Relaxed structures: NiSn with Co on 2 of 10 Ni sites

The cell and atoms relaxed within their starting symmetry. The learned potential PET-MAD chose the sites of any additives.

The crystal (Co2Ni8Sn10), relaxed in r2SCAN:
{"group": "C2", "cell": {"a": 15.554, "b": 6.869, "c": 6.388, "beta": 91.53}, "sites": [["Co", "4c", 0.047, 0.4492, 0.3607], ["Ni", "4c", 0.0507, 0.9508, 0.8518], ["Ni", "4c", 0.1494, 0.4501, 0.0569], ["Ni", "4c", 0.1507, 0.9493, 0.5514], ["Ni", "4c", 0.2493, 0.9505, 0.2481], ["Sn", "2a", 0, 0.2852, 0], ["Sn", "2b", 0, 0.1095, 0.5], ["Sn", "4c", 0.0992, 0.7838, 0.2025], ["Sn", "4c", 0.102, 0.618, 0.7063], ["Sn", "4c", 0.1996, 0.283, 0.4034], ["Sn", "4c", 0.2003, 0.118, 0.9006]]}
